Relaxed structures: Fm-3m CoSi2(111) on Pm-3m ScAl3(111)

7 cells of CoSi2(111) on 3 of ScAl3(111), with [2-31] along [1-21]; the film is strained by +0.6% and +0.6% in the plane and −0.3% along its normal. The learned potential PET-MAD placed the film on the substrate, for up to three pairs of terminations. DFT then relaxed up to 6 Å on each side of the interface, with the rest of the substrate held and the rest of the film rigid, and the same atoms of each slab alone.

The interface (45 Al, 28 Co, 15 Sc and 56 Si atoms), relaxed in r2SCAN+rVV10:
144
Lattice="0 9.9926 0 -8.6538 -4.9963 0 0 0 35.84" pbc="T T F"
Al -7.195 -4.149 6.965
Al -5.771 -1.688 6.966
Al -7.231 0.847 6.967
Al -4.311 0.848 6.965
Al -1.462 0.847 6.967
Al -2.887 3.308 6.966
Al -4.347 5.843 6.967
Al -1.426 5.844 6.965
Al -0.002 8.304 6.966
Sc -2.889 -1.661 7.052
Sc -5.774 3.335 7.052
Sc -0.005 3.335 7.052
Al -7.203 -2.502 9.368
Al -4.34 -2.502 9.367
Sc -5.772 0.001 9.43
Al -2.888 0.013 9.366
Sc -0.003 0.001 9.43
Al -7.224 2.494 9.367
Al -4.318 2.494 9.368
Al -1.455 2.494 9.367
Al -5.772 5.01 9.366
Sc -2.888 4.997 9.43
Al -0.003 5.01 9.366
Al -1.434 7.49 9.368
Sc -5.769 -3.331 11.747
Al -7.212 -0.833 11.747
Al -4.327 -0.833 11.747
Al -1.442 -0.833 11.747
Al -5.769 1.665 11.747
Sc -2.885 1.665 11.747
Al 0 1.665 11.747
Al -7.212 4.164 11.747
Al -4.327 4.164 11.747
Al -1.442 4.164 11.747
Al -2.885 6.662 11.747
Sc 0 6.662 11.747
Al -2.887 3.305 14.048
Al -1.415 5.837 14.048
Al -7.221 -4.155 14.128
Al -5.782 -1.63 14.148
Al -4.353 0.808 14.142
Al -1.45 0.82 14.127
Al -8.633 3.339 14.122
Sc -0.02 3.326 14.118
Sc -5.755 3.352 14.119
Al -4.344 5.849 14.055
Sc -2.864 8.312 14.108
Al -7.179 0.834 14.154
Sc -2.88 4.995 16.263
Al -4.334 2.54 16.391
Al -0.035 4.959 16.39
Al -4.268 7.488 16.383
Al -1.595 2.455 16.466
Sc -8.647 4.992 16.489
Al -5.722 5.154 16.472
Al -1.316 7.376 16.46
Al -7.29 -2.459 16.608
Al -2.874 -0.093 16.611
Al -7.136 2.538 16.615
Sc -5.763 -0.008 16.743
Si -5.386 -2.171 18.567
Si -7.818 0.733 18.568
Si -4.094 1.391 18.564
Si -0.344 2.009 18.56
Si -6.726 4.272 18.565
Si -1.572 8.665 18.555
Si -2.887 4.984 18.787
Co -7.404 -1.424 19.049
Co -3.724 -0.731 19.048
Co -2.452 2.853 19.027
Co -1.249 6.42 19.026
Co -6.167 2.113 19.054
Co -4.946 5.676 19.05
Co 0 9.98 19.387
Si -5.766 -0.012 19.917
Si -4.565 3.535 19.916
Si -0.788 4.251 19.912
Si -3.292 7.164 19.917
Si -6.98 -3.576 19.966
Si -2.077 0.723 19.957
Si -8.249 2.821 19.963
Si -7.407 -1.446 21.427
Si -3.702 -0.726 21.427
Si -6.183 2.121 21.431
Si -2.47 2.843 21.417
Si -4.942 5.698 21.427
Si -1.233 6.405 21.418
Si -8.646 4.977 21.595
Co -6.983 -3.568 22.212
Co -5.764 -0.018 22.171
Co -2.086 0.711 22.203
Co -8.238 2.805 22.209
Co -4.533 3.551 22.17
Co -0.82 4.261 22.166
Co -3.292 7.121 22.17
Si -2.881 4.975 22.936
Si -5.337 -2.148 22.954
Si -7.826 0.671 22.953
Si -4.141 1.417 22.953
Si -0.415 2.132 22.953
Si -6.584 4.258 22.956
Si -1.655 8.541 22.953
Si -7.005 -3.596 24.493
Si -5.768 -0.028 24.493
Si -2.06 0.686 24.493
Si -8.241 2.827 24.493
Si -4.532 3.541 24.493
Si -0.823 4.255 24.493
Si -3.296 7.11 24.493
Co -5.354 -2.166 25.247
Co -7.827 0.689 25.247
Co -4.118 1.403 25.247
Co -0.409 2.116 25.247
Co -6.59 4.257 25.247
Co -2.882 4.971 25.247
Co -1.645 8.54 25.247
Si -7.418 -1.455 26.007
Si -3.709 -0.742 26.007
Si -6.181 2.113 26.007
Si -2.472 2.827 26.007
Si -4.945 5.682 26.007
Si -1.236 6.396 26.007
Si 0 9.965 26.007
Si -5.353 -2.171 27.544
Si -7.825 0.684 27.544
Si -4.116 1.398 27.544
Si -0.408 2.112 27.544
Si -6.589 4.253 27.544
Si -2.88 4.967 27.544
Si -1.644 8.535 27.544
Co -7.411 -1.457 28.304
Co -3.702 -0.744 28.304
Co -6.175 2.112 28.304
Co -2.466 2.825 28.304
Co -8.647 4.966 28.304
Co -4.938 5.68 28.304
Co -1.23 6.394 28.304
Si -7.001 -3.596 28.913
Si -5.765 -0.027 28.913
Si -2.056 0.686 28.913
Si -8.238 2.828 28.913
Si -4.529 3.541 28.913
Si -0.82 4.255 28.913
Si -3.293 7.11 28.913

The strained slab of Fm-3m CoSi2(111) alone (28 Co and 56 Si atoms), relaxed in r2SCAN+rVV10:
84
Lattice="0 9.9926 0 -8.6538 -4.9963 0 0 0 24" pbc="T T F"
Si -5.341 -2.149 6.802
Si -7.813 0.706 6.802
Si -4.104 1.42 6.802
Si -0.396 2.134 6.802
Si -6.577 4.275 6.802
Si -2.868 4.989 6.802
Si -1.632 8.557 6.802
Co -7.4 -1.434 7.444
Co -3.691 -0.721 7.444
Co -6.164 2.134 7.444
Co -2.455 2.848 7.444
Co -8.636 4.989 7.444
Co -4.928 5.703 7.444
Co -1.219 6.417 7.444
Si -6.992 -3.581 8.187
Si -5.755 -0.012 8.187
Si -2.046 0.702 8.187
Si -8.228 2.843 8.187
Si -4.519 3.557 8.187
Si -0.81 4.271 8.187
Si -3.283 7.126 8.187
Si -7.393 -1.444 9.721
Si -3.684 -0.73 9.721
Si -6.157 2.125 9.721
Si -2.448 2.838 9.721
Si -8.629 4.98 9.721
Si -4.92 5.693 9.721
Si -1.211 6.407 9.721
Co -6.985 -3.59 10.484
Co -5.749 -0.021 10.484
Co -2.04 0.692 10.484
Co -8.222 2.834 10.484
Co -4.513 3.547 10.484
Co -0.804 4.261 10.484
Co -3.277 7.116 10.484
Si -5.339 -2.164 11.212
Si -7.812 0.69 11.212
Si -4.103 1.404 11.212
Si -0.394 2.118 11.212
Si -6.575 4.259 11.212
Si -2.866 4.973 11.212
Si -1.63 8.542 11.212
Si -6.997 -3.58 12.77
Si -5.761 -0.012 12.77
Si -2.052 0.702 12.77
Si -8.233 2.843 12.77
Si -4.525 3.557 12.77
Si -0.816 4.271 12.77
Si -3.288 7.126 12.77
Co -5.347 -2.15 13.523
Co -7.819 0.705 13.523
Co -4.111 1.419 13.523
Co -0.402 2.132 13.523
Co -6.583 4.274 13.523
Co -2.874 4.987 13.523
Co -1.638 8.556 13.523
Si -7.41 -1.439 14.283
Si -3.701 -0.725 14.283
Si -6.174 2.13 14.283
Si -2.465 2.843 14.283
Si -8.646 4.985 14.283
Si -4.937 5.698 14.283
Si -1.229 6.412 14.283
Si -5.345 -2.155 15.82
Si -7.818 0.7 15.82
Si -4.109 1.414 15.82
Si -0.4 2.128 15.82
Si -6.581 4.269 15.82
Si -2.873 4.983 15.82
Si -1.636 8.552 15.82
Co -7.404 -1.441 16.58
Co -3.695 -0.727 16.58
Co -6.167 2.128 16.58
Co -2.458 2.841 16.58
Co -8.64 4.983 16.58
Co -4.931 5.697 16.58
Co -1.222 6.41 16.58
Si -6.994 -3.58 17.189
Si -5.758 -0.011 17.189
Si -2.049 0.703 17.189
Si -8.23 2.844 17.189
Si -4.521 3.558 17.189
Si -0.812 4.271 17.189
Si -3.285 7.126 17.189
